Relaxed structures from a DFT study of P on N's site at the intrinsic stacking fault on (111) in BN (F-43m)

They can include metastable forms and reference structures, such as a clean host or a free molecule. Learned potentials proposed many of the starting structures, and made any amorphous part.

A guest at one site (B132N131P), relaxed in r2SCAN:
264
Lattice="7.6573 -4.4209 0 0 8.8419 0 0 0 22.9619" pbc="T T T"
N 3.829 -2.211 1.553
N 6.382 -2.211 1.554
N 0 0 1.553
N 2.552 0 1.553
N 5.105 -0.001 1.553
N 1.276 2.21 1.553
N 3.828 2.21 1.554
N 6.381 2.21 1.553
N 0 4.421 1.553
N 2.552 4.421 1.553
N 5.104 4.42 1.553
N 1.276 6.632 1.554
B 5.105 -2.948 2.072
B 1.276 -0.737 2.072
B 3.829 -0.737 2.071
B 6.381 -0.737 2.072
B 0 1.473 2.072
B 2.552 1.473 2.072
B 5.105 1.473 2.072
B 1.276 3.684 2.071
B 3.828 3.684 2.072
B 6.381 3.684 2.071
B 0 5.894 2.072
B 2.552 5.894 2.072
N 5.105 -2.948 3.632
N 1.276 -0.737 3.632
N 3.829 -0.737 3.631
N 6.381 -0.737 3.632
N 0 1.473 3.632
N 2.552 1.473 3.632
N 5.105 1.473 3.632
N 1.276 3.684 3.631
N 3.829 3.684 3.632
N 6.381 3.684 3.631
N 0 5.894 3.632
N 2.552 5.894 3.632
B 6.381 -3.685 4.15
B 2.552 -1.474 4.15
B 5.105 -1.474 4.15
B 1.276 0.736 4.151
B 3.829 0.736 4.15
B 6.381 0.736 4.15
B 0 2.947 4.15
B 2.552 2.947 4.15
B 5.105 2.947 4.15
B 1.276 5.157 4.15
B 3.829 5.157 4.15
B 0 7.368 4.15
N 6.381 -3.684 5.71
N 2.552 -1.474 5.71
N 5.105 -1.474 5.71
N 1.276 0.736 5.711
N 3.829 0.736 5.71
N 6.381 0.736 5.71
N 0 2.947 5.71
N 2.553 2.947 5.71
N 5.105 2.947 5.71
N 1.276 5.157 5.71
N 3.829 5.157 5.71
N 0 7.368 5.71
B 3.829 -2.211 6.229
B 6.381 -2.211 6.229
B 0 0 6.229
B 2.552 0 6.229
B 5.105 0 6.229
B 1.276 2.21 6.229
B 3.829 2.21 6.229
B 6.381 2.21 6.229
B 0 4.42 6.229
B 2.553 4.42 6.229
B 5.105 4.421 6.229
B 1.276 6.631 6.229
N 3.828 -2.211 7.789
N 6.38 -2.211 7.789
N 0 -0.001 7.789
N 2.553 -0.001 7.789
N 5.105 0 7.789
N 1.276 2.21 7.789
N 3.829 2.21 7.789
N 6.381 2.21 7.789
N 0 4.42 7.789
N 2.553 4.42 7.789
N 5.105 4.421 7.789
N 1.276 6.63 7.789
B 5.104 -2.947 8.308
B 3.829 -0.737 8.307
B 6.38 -0.737 8.308
B -0.001 1.474 8.308
B 2.553 1.474 8.308
B 5.106 1.474 8.308
B 1.276 3.684 8.307
B 3.829 3.684 8.308
B 6.381 3.683 8.307
B 0 5.893 8.308
B 2.552 5.893 8.308
B 1.276 8.104 8.308
N 5.104 -2.947 9.868
N 7.656 -2.947 9.866
N 3.83 -0.738 9.866
N 6.38 -0.736 9.868
N 2.554 1.474 9.866
N 5.106 1.474 9.868
N 1.276 3.685 9.866
N 3.83 3.685 9.868
N 6.38 3.683 9.866
N 0 5.893 9.868
N 2.553 5.893 9.868
N 1.276 8.103 9.866
B 5.105 -1.474 10.393
B 1.276 0.736 10.388
B 3.832 0.735 10.388
B 6.381 0.736 10.393
B 5.105 2.947 10.393
B 7.654 2.945 10.388
B -0.001 2.951 10.388
B 2.553 2.951 10.388
B 1.276 5.158 10.393
B 3.829 5.157 10.393
B 6.378 5.156 10.388
B 2.555 7.366 10.388
N 5.105 -1.474 11.969
N 7.655 -1.467 11.958
N 1.276 0.736 11.954
N 3.836 0.735 11.958
N 6.381 0.736 11.969
N 5.105 2.947 11.969
N 7.652 2.941 11.958
N 2.555 2.954 11.958
N 1.276 5.157 11.969
N 3.829 5.157 11.969
N 6.374 5.156 11.958
N 2.557 7.362 11.958
B 7.639 -2.937 12.469
B 3.829 -0.738 12.494
B 6.379 -0.735 12.496
B 2.57 1.484 12.469
B 5.108 1.474 12.496
B 7.656 1.47 12.496
B 1.276 3.684 12.494
B 3.83 3.686 12.496
B 6.38 3.683 12.494
B 2.554 5.891 12.496
B 5.102 5.895 12.496
B 1.276 8.084 12.469
N 7.631 -2.932 14.022
N 2.579 1.489 14.022
N 1.276 8.074 14.022
N 3.831 -0.738 14.074
N 6.379 -0.733 14.073
N 5.109 1.473 14.073
N 7.655 1.469 14.073
N 1.276 3.686 14.074
N 3.831 3.687 14.073
N 6.379 3.683 14.074
N 2.555 5.89 14.073
N 5.1 5.894 14.073
B 1.276 0.736 14.402
B 5.107 -1.475 14.603
B 7.654 -1.463 14.595
B 3.839 0.734 14.595
B 6.381 0.736 14.601
B 5.102 2.946 14.603
B 7.65 2.939 14.595
B 2.555 2.958 14.595
B 1.276 5.16 14.603
B 3.829 5.157 14.601
B 6.37 5.155 14.595
B 2.56 7.36 14.595
N 5.111 -1.477 16.17
N 7.633 -1.419 16.174
P 1.276 0.736 16.172
N 3.888 0.73 16.174
N 6.381 0.736 16.171
N 5.099 2.943 16.17
N 7.622 2.899 16.174
N 2.576 3.002 16.174
N 1.276 5.164 16.17
N 3.829 5.157 16.171
N 6.321 5.151 16.174
N 2.588 7.32 16.174
B 6.375 -2.207 16.698
B 5.134 -0.004 16.694
B 7.646 0.026 16.694
B 3.835 2.214 16.698
B 6.364 2.187 16.694
B 2.564 4.447 16.694
B 5.076 4.417 16.694
B 1.276 6.624 16.698
B 3.846 6.608 16.694
B 2.718 -0.096 16.765
B 1.276 2.401 16.765
B 7.492 4.325 16.765
N 6.382 -2.212 18.264
N 2.589 -0.022 18.312
N 5.114 -0.005 18.269
N 3.827 2.209 18.264
N 6.372 2.204 18.269
N 1.276 2.252 18.312
N -0.001 4.431 18.269
N 2.553 4.431 18.269
N 5.096 4.416 18.269
N 7.621 4.399 18.312
N 1.276 6.632 18.264
N 3.837 6.625 18.269
B 7.65 -2.943 18.797
B 3.848 -0.748 18.815
B 6.386 -0.735 18.789
B 2.56 1.477 18.797
B 5.104 1.468 18.789
B 7.653 1.476 18.789
B 1.276 3.706 18.815
B 3.824 3.686 18.789
B 6.362 3.673 18.815
B 2.556 5.897 18.789
B 5.105 5.889 18.789
B 1.276 8.096 18.797
N 7.655 -2.947 20.357
N 3.84 -0.744 20.367
N 6.384 -0.738 20.353
N 2.554 1.474 20.357
N 5.103 1.471 20.353
N 7.656 1.476 20.353
N 1.276 3.697 20.367
N 3.825 3.683 20.353
N 6.37 3.677 20.367
N 2.553 5.897 20.353
N 5.107 5.892 20.353
N 1.276 8.103 20.357
B 2.555 -1.475 20.877
B 5.11 -1.477 20.879
B 1.276 0.736 20.873
B 3.831 0.735 20.877
B 6.381 0.736 20.872
B 0 2.95 20.877
B 2.552 2.95 20.877
B 5.099 2.944 20.879
B 7.654 2.946 20.877
B 1.276 5.164 20.879
B 3.829 5.157 20.872
B 6.379 5.155 20.877
N 2.553 -1.474 22.436
N 5.108 -1.476 22.438
N 1.276 0.736 22.434
N 3.829 0.736 22.436
N 6.381 0.736 22.434
N 0 2.947 22.436
N 2.552 2.947 22.436
N 5.101 2.945 22.438
N 1.276 5.161 22.438
N 3.829 5.157 22.434
N 6.381 5.157 22.436
N -0.001 7.368 22.436
B 3.83 -2.211 22.955
B 6.382 -2.211 22.957
B 0 -0.001 22.954
B 2.553 -0.001 22.954
B 5.106 -0.001 22.955
B 1.276 2.21 22.954
B 3.828 2.209 22.957
B 6.38 2.21 22.955
B 0 4.422 22.955
B 2.552 4.422 22.955
B 5.104 4.42 22.955
B 1.276 6.632 22.957

A guest at one site (B132N131P), relaxed in r2SCAN:
264
Lattice="7.6573 -4.4209 0 0 8.8419 0 0 0 22.9619" pbc="T T T"
B 2.718 -0.095 0.054
B 1.276 2.402 0.054
B 7.492 4.326 0.054
N 3.837 -2.216 1.559
N 6.382 -2.211 1.555
N 2.589 -0.021 1.602
N 5.114 -0.004 1.559
N 7.657 0.011 1.559
N 3.827 2.21 1.555
N 6.372 2.205 1.559
N 1.276 2.253 1.602
N 2.553 4.431 1.559
N 5.096 4.417 1.559
N 7.621 4.4 1.602
N 1.276 6.633 1.555
B 7.65 -2.943 2.087
B 3.847 -0.747 2.106
B 6.385 -0.735 2.079
B 2.56 1.478 2.087
B 5.104 1.469 2.079
B 7.653 1.477 2.079
B 1.276 3.706 2.106
B 3.824 3.686 2.079
B 6.362 3.674 2.106
B 2.556 5.898 2.079
B 5.105 5.89 2.079
B 1.276 8.097 2.087
N 5.107 -2.949 3.644
N 7.655 -2.946 3.647
N 6.384 -0.737 3.644
N 2.554 1.475 3.647
N 5.103 1.472 3.644
N 7.656 1.477 3.644
N 3.825 3.684 3.644
N 2.553 5.898 3.644
N 1.276 8.103 3.647
N 3.84 -0.743 3.658
N 1.276 3.697 3.658
N 6.37 3.678 3.658
B 2.555 -1.474 4.167
B 5.11 -1.477 4.17
B 1.276 0.737 4.164
B 3.831 0.735 4.167
B 6.381 0.737 4.162
B 5.099 2.944 4.17
B 7.654 2.946 4.167
B 0 2.951 4.167
B 2.552 2.951 4.167
B 1.276 5.164 4.17
B 3.829 5.158 4.163
B 6.379 5.156 4.167
N 6.381 -3.684 5.727
N 2.553 -1.473 5.727
N 5.108 -1.475 5.728
N 1.276 0.737 5.725
N 3.829 0.737 5.727
N 6.381 0.737 5.724
N 0 2.948 5.727
N 2.552 2.948 5.727
N 5.101 2.946 5.728
N 1.276 5.162 5.728
N 3.829 5.158 5.724
N -0.001 7.368 5.727
B 3.829 -2.211 6.245
B 6.382 -2.211 6.247
B 0 0 6.245
B 2.552 0 6.245
B 5.106 0 6.245
B 1.276 2.211 6.245
B 3.828 2.21 6.247
B 6.38 2.21 6.245
B 0 4.422 6.245
B 2.552 4.422 6.245
B 5.104 4.421 6.245
B 1.276 6.633 6.247
N 3.829 -2.21 7.805
N 6.382 -2.211 7.806
N 0 0 7.805
N 2.552 0 7.805
N 5.105 0 7.805
N 1.276 2.211 7.805
N 3.828 2.21 7.806
N 6.381 2.211 7.805
N 0 4.422 7.805
N 2.552 4.422 7.805
N 5.104 4.421 7.805
N 1.276 6.632 7.806
B 5.105 -2.947 8.324
B 1.276 -0.736 8.324
B 3.829 -0.737 8.324
B 6.381 -0.737 8.324
B 0 1.474 8.324
B 2.552 1.474 8.324
B 5.105 1.474 8.324
B 1.276 3.685 8.324
B 3.828 3.684 8.324
B 6.381 3.684 8.324
B 0 5.895 8.324
B 2.552 5.895 8.324
N 5.105 -2.947 9.883
N 1.276 -0.736 9.884
N 3.829 -0.737 9.883
N 6.381 -0.736 9.883
N 0 1.474 9.884
N 2.552 1.474 9.884
N 5.105 1.474 9.883
N 1.276 3.684 9.883
N 3.828 3.684 9.883
N 6.381 3.684 9.883
N 0 5.895 9.883
N 2.552 5.895 9.883
B 6.381 -3.684 10.407
B 2.552 -1.473 10.407
B 5.105 -1.473 10.407
B 1.276 0.737 10.407
B 3.829 0.737 10.407
B 6.381 0.737 10.407
B 0 2.948 10.407
B 2.552 2.948 10.407
B 5.105 2.948 10.407
B 1.276 5.158 10.407
B 3.829 5.158 10.407
B 0 7.369 10.407
N 6.381 -3.684 11.979
N 2.552 -1.473 11.979
N 5.105 -1.473 11.979
N 1.276 0.737 11.979
N 3.829 0.737 11.979
N 6.381 0.737 11.979
N 0 2.948 11.979
N 2.552 2.948 11.979
N 5.105 2.948 11.979
N 1.276 5.158 11.979
N 3.829 5.158 11.979
N 0 7.368 11.979
B 5.104 -2.947 12.505
B 1.276 -0.737 12.506
B 3.828 -0.736 12.505
B 6.381 -0.736 12.505
B 0 1.474 12.506
B 2.552 1.474 12.506
B 5.105 1.474 12.505
B 1.276 3.684 12.505
B 3.829 3.685 12.505
B 6.381 3.685 12.505
B 0 5.895 12.505
B 2.552 5.895 12.505
N 5.104 -2.947 14.077
N 1.276 -0.737 14.077
N 3.828 -0.736 14.076
N 6.38 -0.736 14.077
N 0 1.474 14.077
N 2.553 1.474 14.077
N 5.105 1.474 14.077
N 1.276 3.684 14.076
N 3.829 3.685 14.077
N 6.382 3.685 14.076
N 0 5.894 14.077
N 2.552 5.894 14.077
B 6.38 -3.684 14.598
B 2.552 -1.474 14.598
B 5.103 -1.472 14.598
B 1.276 0.737 14.599
B 3.829 0.737 14.598
B 6.381 0.737 14.599
B -0.001 2.948 14.598
B 2.553 2.948 14.598
B 5.107 2.949 14.598
B 1.276 5.156 14.598
B 3.829 5.158 14.599
B 0 7.368 14.598
N 6.38 -3.683 16.156
N 5.101 -1.471 16.156
N 7.656 -1.473 16.156
N 1.276 0.737 16.157
N 3.83 0.738 16.156
N 6.381 0.737 16.16
N 2.554 2.948 16.156
N 5.108 2.949 16.156
N 1.276 5.154 16.156
N 3.829 5.158 16.16
N 0 7.367 16.156
N 2.552 7.367 16.156
B 3.827 -2.21 16.679
B 6.375 -2.207 16.672
B 2.554 -0.001 16.675
B 5.104 0.001 16.679
B 1.276 2.213 16.675
B 3.834 2.214 16.672
B 6.382 2.211 16.679
B -0.001 4.42 16.679
B 2.553 4.42 16.679
B 5.106 4.422 16.679
B 7.656 4.42 16.675
B 1.276 6.625 16.672
N 6.37 -2.204 18.227
N 2.556 -0.002 18.231
N 5.104 0.002 18.242
N 7.656 -0.001 18.242
N 1.276 2.215 18.231
N 3.839 2.217 18.227
N 6.383 2.211 18.242
N 2.554 4.419 18.242
N 5.106 4.423 18.242
N 7.654 4.419 18.231
N 1.276 6.619 18.227
N 3.826 6.632 18.242
B 7.639 -2.936 18.735
B 2.571 1.485 18.735
B 1.276 8.084 18.735
B 5.101 -2.945 18.761
B 3.828 -0.736 18.762
B 6.377 -0.735 18.761
B 5.108 1.476 18.761
B 1.276 3.684 18.762
B 3.832 3.686 18.761
B 6.381 3.685 18.762
B 0 5.891 18.761
B 2.552 5.891 18.761
N 5.101 -2.946 20.328
N 7.63 -2.931 20.275
N 3.83 -0.737 20.33
N 6.378 -0.734 20.328
N 2.58 1.49 20.275
N 5.109 1.475 20.328
N 7.656 1.47 20.328
N 1.276 3.686 20.33
N 3.832 3.687 20.328
N 6.38 3.684 20.33
N 2.553 5.891 20.328
N 1.276 8.074 20.275
B 1.276 0.737 20.651
B 7.653 -1.463 20.847
B 3.84 0.735 20.847
B 7.65 2.939 20.847
B 2.556 2.958 20.847
B 6.37 5.156 20.847
B 2.56 7.36 20.847
B 5.106 -1.474 20.855
B 6.381 0.737 20.852
B 5.103 2.947 20.855
B 1.276 5.16 20.855
B 3.829 5.158 20.852
N 5.111 -1.477 22.424
N 7.633 -1.419 22.427
P 1.276 0.737 22.423
N 3.888 0.731 22.427
N 6.381 0.737 22.424
N 5.099 2.944 22.424
N 7.622 2.899 22.427
N 2.577 3.002 22.427
N 1.276 5.165 22.424
N 3.829 5.158 22.424
N 6.321 5.152 22.427
N 2.588 7.32 22.427
B 5.134 -0.003 22.947
B 7.645 0.027 22.947
B 6.364 2.187 22.946
B 2.564 4.448 22.946
B 5.076 4.418 22.947
B 3.846 6.608 22.947
B 6.374 -2.206 22.951
B 3.835 2.215 22.951
B 1.276 6.624 22.951

A guest at one site (B132N131P), relaxed in r2SCAN:
264
Lattice="7.6573 -4.4209 0 0 8.8419 0 0 0 22.9619" pbc="T T T"
N 3.835 -2.214 1.546
N 6.358 -2.156 1.549
P 0.001 0 1.545
N 2.613 -0.007 1.549
N 5.106 0 1.546
N 3.824 2.207 1.546
N 6.346 2.162 1.549
N 1.301 2.265 1.549
N 0.001 4.427 1.546
N 2.553 4.421 1.546
N 5.046 4.414 1.549
N 1.312 6.583 1.549
B 5.099 -2.944 2.073
B 1.442 -0.833 2.138
B 3.858 -0.74 2.069
B 6.37 -0.71 2.069
B 5.088 1.45 2.069
B 2.56 1.477 2.073
B 0.001 1.664 2.138
B 6.216 3.588 2.138
B 1.289 3.711 2.069
B 3.8 3.681 2.069
B 0.001 5.887 2.073
B 2.57 5.871 2.069
N 5.107 -2.948 3.639
N 3.839 -0.742 3.643
N 6.381 -0.727 3.643
N 2.552 1.473 3.639
N 5.097 1.468 3.643
N 1.278 3.694 3.643
N 3.82 3.679 3.643
N 0.001 5.896 3.639
N 2.562 5.889 3.643
N 1.313 -0.758 3.686
N 0.001 1.515 3.686
N 6.345 3.663 3.686
B 6.375 -3.68 4.171
B 2.572 -1.485 4.19
B 5.11 -1.472 4.163
B 1.284 0.741 4.171
B 3.829 0.732 4.163
B 6.378 0.739 4.163
B 2.549 2.949 4.163
B 5.087 2.936 4.19
B 0.001 2.969 4.19
B 1.281 5.16 4.163
B 3.83 5.153 4.163
B 0.001 7.36 4.171
N 6.38 -3.683 5.731
N 2.564 -1.48 5.742
N 5.109 -1.475 5.728
N 1.279 0.738 5.731
N 3.827 0.734 5.728
N 6.381 0.74 5.728
N 2.55 2.946 5.728
N 5.094 2.94 5.742
N 0.001 2.96 5.742
N 1.278 5.16 5.728
N 3.831 5.155 5.728
N 0.001 7.366 5.731
B 0.001 0 6.248
B 5.106 0 6.247
B 2.553 4.421 6.246
B 3.835 -2.214 6.254
B 6.382 -2.208 6.251
B 2.555 -0.002 6.251
B 1.276 2.213 6.251
B 3.824 2.207 6.254
B 6.379 2.209 6.251
B 0.001 4.427 6.254
B 5.103 4.419 6.251
B 1.28 6.63 6.251
N 3.833 -2.213 7.812
N 6.382 -2.21 7.811
N 0.001 0 7.809
N 2.554 -0.001 7.811
N 5.106 0 7.808
N 1.277 2.211 7.811
N 3.826 2.208 7.812
N 6.381 2.21 7.811
N 0.001 4.424 7.812
N 2.553 4.421 7.808
N 5.105 4.42 7.811
N 1.277 6.631 7.811
B 5.107 -2.948 8.331
B 1.277 -0.737 8.329
B 3.83 -0.738 8.329
B 6.382 -0.736 8.329
B 0.001 1.474 8.329
B 2.552 1.473 8.331
B 5.105 1.473 8.329
B 1.277 3.685 8.329
B 3.828 3.683 8.329
B 6.382 3.684 8.329
B 0.001 5.895 8.331
B 2.554 5.894 8.329
N 5.106 -2.948 9.889
N 1.277 -0.737 9.888
N 3.83 -0.737 9.888
N 6.382 -0.737 9.888
N 0.001 1.473 9.888
N 2.553 1.473 9.889
N 5.105 1.473 9.888
N 1.277 3.684 9.888
N 3.829 3.684 9.888
N 6.382 3.684 9.888
N 0.001 5.895 9.889
N 2.553 5.894 9.888
B 6.382 -3.685 10.412
B 2.553 -1.474 10.412
B 5.106 -1.474 10.412
B 1.277 0.736 10.412
B 3.829 0.736 10.412
B 6.382 0.737 10.412
B 0.001 2.947 10.412
B 2.553 2.947 10.412
B 5.105 2.947 10.412
B 1.277 5.158 10.412
B 3.829 5.157 10.412
B 0.001 7.368 10.412
N 6.382 -3.684 11.984
N 2.553 -1.474 11.984
N 5.106 -1.474 11.984
N 1.277 0.736 11.984
N 3.829 0.736 11.984
N 6.382 0.737 11.984
N 0.001 2.947 11.984
N 2.553 2.947 11.984
N 5.106 2.947 11.984
N 1.277 5.157 11.984
N 3.829 5.157 11.984
N 0.001 7.368 11.984
B 5.106 -2.948 12.511
B 1.277 -0.737 12.511
B 3.829 -0.737 12.51
B 6.382 -0.737 12.51
B 0.001 1.473 12.511
B 2.553 1.473 12.511
B 5.106 1.473 12.51
B 1.277 3.684 12.51
B 3.829 3.684 12.51
B 6.382 3.684 12.511
B 0.001 5.894 12.511
B 2.553 5.894 12.51
N 5.105 -2.948 14.082
N 1.277 -0.737 14.081
N 3.829 -0.737 14.081
N 6.382 -0.737 14.081
N 0.001 1.473 14.081
N 2.553 1.473 14.082
N 5.106 1.473 14.081
N 1.277 3.684 14.081
N 3.829 3.684 14.081
N 6.382 3.684 14.081
N 0.001 5.894 14.082
N 2.553 5.894 14.081
B 6.382 -3.684 14.604
B 2.553 -1.474 14.603
B 5.105 -1.474 14.604
B 1.277 0.737 14.604
B 3.83 0.737 14.604
B 6.382 0.736 14.604
B 0.001 2.947 14.603
B 2.553 2.947 14.604
B 5.106 2.947 14.603
B 1.277 5.157 14.604
B 3.829 5.158 14.604
B 0.001 7.368 14.604
N 6.382 -3.684 16.162
N 2.553 -1.474 16.161
N 5.105 -1.474 16.162
N 1.277 0.737 16.162
N 3.83 0.737 16.162
N 6.382 0.736 16.162
N 0.001 2.946 16.161
N 2.554 2.947 16.162
N 5.106 2.947 16.161
N 1.277 5.157 16.162
N 3.829 5.158 16.162
N 0.001 7.368 16.162
B 3.828 -2.21 16.681
B 6.381 -2.21 16.681
B 0.001 0 16.682
B 2.554 0 16.681
B 5.106 0 16.682
B 1.277 2.21 16.681
B 3.831 2.211 16.681
B 6.382 2.21 16.681
B 0.001 4.419 16.681
B 2.553 4.421 16.682
B 5.105 4.421 16.681
B 1.277 6.63 16.681
N 3.826 -2.209 18.24
N 6.38 -2.21 18.24
N 0.001 0 18.241
N 2.555 0.001 18.24
N 5.106 0 18.244
N 1.278 2.211 18.24
N 3.833 2.212 18.24
N 6.382 2.208 18.24
N 0.001 4.417 18.24
N 2.553 4.421 18.244
N 5.104 4.422 18.24
N 1.277 6.629 18.24
B 5.1 -2.944 18.756
B 1.279 -0.738 18.758
B 3.828 -0.736 18.762
B 6.381 -0.738 18.762
B 0.001 1.475 18.758
B 2.559 1.477 18.756
B 5.107 1.474 18.762
B 1.277 3.682 18.762
B 3.83 3.685 18.762
B 6.38 3.683 18.758
B 0.001 5.888 18.756
B 2.552 5.894 18.762
N 5.095 -2.941 20.311
N 1.28 -0.739 20.315
N 3.828 -0.735 20.326
N 6.381 -0.739 20.326
N 0.001 1.477 20.315
N 2.564 1.48 20.311
N 5.108 1.473 20.326
N 1.278 3.682 20.326
N 3.83 3.686 20.326
N 6.378 3.682 20.315
N 0.001 5.882 20.311
N 2.551 5.894 20.326
B 6.363 -3.674 20.819
B 2.553 -1.474 20.846
B 5.102 -1.472 20.845
B 1.295 0.747 20.819
B 3.833 0.739 20.845
B 6.382 0.732 20.845
B 0.001 2.947 20.846
B 2.557 2.949 20.845
B 5.106 2.947 20.846
B 1.277 5.153 20.845
B 3.826 5.16 20.845
B 0.001 7.347 20.819
N 6.354 -3.669 22.359
N 2.555 -1.475 22.414
N 5.102 -1.471 22.412
N 3.834 0.738 22.412
N 6.381 0.732 22.412
N 1.304 0.752 22.359
N 0.001 2.949 22.414
N 2.556 2.95 22.412
N 5.104 2.946 22.414
N 1.278 5.153 22.412
N 3.825 5.159 22.412
N 0.001 7.336 22.359
B 0.001 0 22.735
B 3.831 -2.212 22.939
B 6.378 -2.2 22.931
B 2.564 -0.002 22.931
B 5.106 0 22.936
B 1.281 2.221 22.931
B 3.828 2.209 22.939
B 6.374 2.202 22.931
B 0.001 4.422 22.939
B 2.553 4.421 22.936
B 5.094 4.418 22.931
B 1.284 6.622 22.931
